Relaxed point defects in TaIrGe (P-62m)

Each is one defect in a periodic cell, named by the atoms that it adds and removes. Nearby atoms may have rearranged, and its site needn't be the most stable one. Unless it was free, the lattice is the bulk crystal's, which may come from another functional.

One interstitial H atom (Ge6HIr6Ta6), relaxed in r2SCAN with the lattice free:
19
Lattice="-3.2394 -5.6108 0 6.4788 0 0 0 0 7.757" pbc="T T T"
Ge 3.242 -1.875 0.209
Ta 0.574 -5.473 1.922
Ta -1.779 -3.376 1.922
Ta 1.213 -2.387 1.922
Ge 0.003 -0.005 1.922
Ge 3.242 -1.875 3.635
Ir 2.422 -4.14 3.884
Ge 0.003 -3.745 3.941
Ir 5.614 -1.453 3.884
Ir 1.691 -0.032 3.884
Ta 4.555 -3.276 5.8
Ta 1.373 -2.311 5.8
H 3.242 -1.875 5.8
Ge 0.003 -0.005 5.8
Ta 3.799 -0.038 5.8
Ir 2.422 -4.14 7.716
Ge 0.003 -3.745 7.66
Ir 5.614 -1.454 7.716
Ir 1.691 -0.032 7.716
